Relaxed structures: Cs2NaMnH6

Biaxial strain was applied to Cs2NaMnH6 in the (0001) plane. Positive strain is tensile. Indices refer to the conventional cell of the ordered crystal (P-3m1). The atoms and the rest of the lattice relaxed, so that the only stress is the imposed one.

Cs2NaMnH6 (P-3m1), spin-polarized, relaxed in PBEsol (VASP):
{"group": "P-3m1", "cell": {"a": 6.173, "c": 5.598}, "sites": [["Cs", "2d", "1/3", "2/3", 0.298], ["H", "6i", 0.1278, 0.2556, 0.6709], ["Mn", "1b", 0, 0, 0.5], ["Na", "1a", 0, 0, 0]]}

Cs2NaMnH6 (P-3m1), spin-polarized, relaxed in AM05 (Quantum ESPRESSO):
{"group": "P-3m1", "cell": {"a": 6.308, "c": 5.699}, "sites": [["Cs", "2d", "1/3", "2/3", 0.3165], ["H", "6i", 0.1249, 0.2498, 0.6677], ["Mn", "1b", 0, 0, 0.5], ["Na", "1a", 0, 0, 0]]}

Cs2NaMnH6 (P-3m1), -3% biaxial strain in the (0001) plane, spin-polarized, relaxed in PBEsol (VASP):
{"group": "P-3m1", "cell": {"a": 5.99, "c": 5.589}, "sites": [["Cs", "2d", "1/3", "2/3", 0.2814], ["H", "6i", 0.1314, 0.2627, 0.6711], ["Mn", "1b", 0, 0, 0.5], ["Na", "1a", 0, 0, 0]]}

Cs2NaMnH6 (P-3m1), -3% biaxial strain in the (0001) plane, spin-polarized, relaxed in AM05 (Quantum ESPRESSO):
{"group": "P-3m1", "cell": {"a": 6.118, "c": 5.705}, "sites": [["Cs", "2d", "1/3", "2/3", 0.3009], ["H", "6i", 0.1281, 0.2562, 0.6684], ["Mn", "1b", 0, 0, 0.5], ["Na", "1a", 0, 0, 0]]}

Cs2NaMnH6 (P-3m1), -1.5% biaxial strain in the (0001) plane, spin-polarized, relaxed in PBEsol (VASP):
{"group": "P-3m1", "cell": {"a": 6.082, "c": 5.596}, "sites": [["Cs", "2d", "1/3", "2/3", 0.2905], ["H", "6i", 0.1295, 0.259, 0.671], ["Mn", "1b", 0, 0, 0.5], ["Na", "1a", 0, 0, 0]]}

Cs2NaMnH6 (P-3m1), -1.5% biaxial strain in the (0001) plane, spin-polarized, relaxed in AM05 (Quantum ESPRESSO):
{"group": "P-3m1", "cell": {"a": 6.213, "c": 5.701}, "sites": [["Cs", "2d", "1/3", "2/3", 0.3087], ["H", "6i", 0.1265, 0.253, 0.6681], ["Mn", "1b", 0, 0, 0.5], ["Na", "1a", 0, 0, 0]]}

Cs2NaMnH6 (P-3m1), +1.5% biaxial strain in the (0001) plane, spin-polarized, relaxed in PBEsol (VASP):
{"group": "P-3m1", "cell": {"a": 6.268, "c": 5.604}, "sites": [["Cs", "2d", "1/3", "2/3", 0.3069], ["H", "6i", 0.126, 0.2521, 0.6706], ["Mn", "1b", 0, 0, 0.5], ["Na", "1a", 0, 0, 0]]}

Cs2NaMnH6 (P-3m1), +1.5% biaxial strain in the (0001) plane, spin-polarized, relaxed in AM05 (Quantum ESPRESSO):
{"group": "P-3m1", "cell": {"a": 6.402, "c": 5.701}, "sites": [["Cs", "2d", "1/3", "2/3", 0.3241], ["H", "6i", 0.1233, 0.2467, 0.6673], ["Mn", "1b", 0, 0, 0.5], ["Na", "1a", 0, 0, 0]]}

Cs2NaMnH6 (P-3m1), +3% biaxial strain in the (0001) plane, spin-polarized, relaxed in PBEsol (VASP):
{"group": "P-3m1", "cell": {"a": 6.36, "c": 5.609}, "sites": [["Cs", "2d", "1/3", "2/3", 0.3147], ["H", "6i", 0.1244, 0.2488, 0.6703], ["Mn", "1b", 0, 0, 0.5], ["Na", "1a", 0, 0, 0]]}

Cs2NaMnH6 (P-3m1), +3% biaxial strain in the (0001) plane, spin-polarized, relaxed in AM05 (Quantum ESPRESSO):
{"group": "P-3m1", "cell": {"a": 6.496, "c": 5.704}, "sites": [["Cs", "2d", "1/3", "2/3", 0.3317], ["H", "6i", 0.1218, 0.2436, 0.6669], ["Mn", "1b", 0, 0, 0.5], ["Na", "1a", 0, 0, 0]]}

Cs2NaMnH6 (P-3m1), +3% biaxial strain in the (0001) plane, other dimensions held, spin-polarized, relaxed in PBEsol (VASP):
{"group": "P-3m1", "cell": {"a": 6.36, "c": 5.599}, "sites": [["Cs", "2d", "1/3", "2/3", 0.3141], ["H", "6i", 0.1245, 0.2489, 0.6705], ["Mn", "1b", 0, 0, 0.5], ["Na", "1a", 0, 0, 0]]}

Cs2NaMnH6 (P-3m1), +3% biaxial strain in the (0001) plane, other dimensions held, spin-polarized, relaxed in AM05 (Quantum ESPRESSO):
{"group": "P-3m1", "cell": {"a": 6.496, "c": 5.702}, "sites": [["Cs", "2d", "1/3", "2/3", 0.3313], ["H", "6i", 0.1218, 0.2436, 0.6669], ["Mn", "1b", 0, 0, 0.5], ["Na", "1a", 0, 0, 0]]}
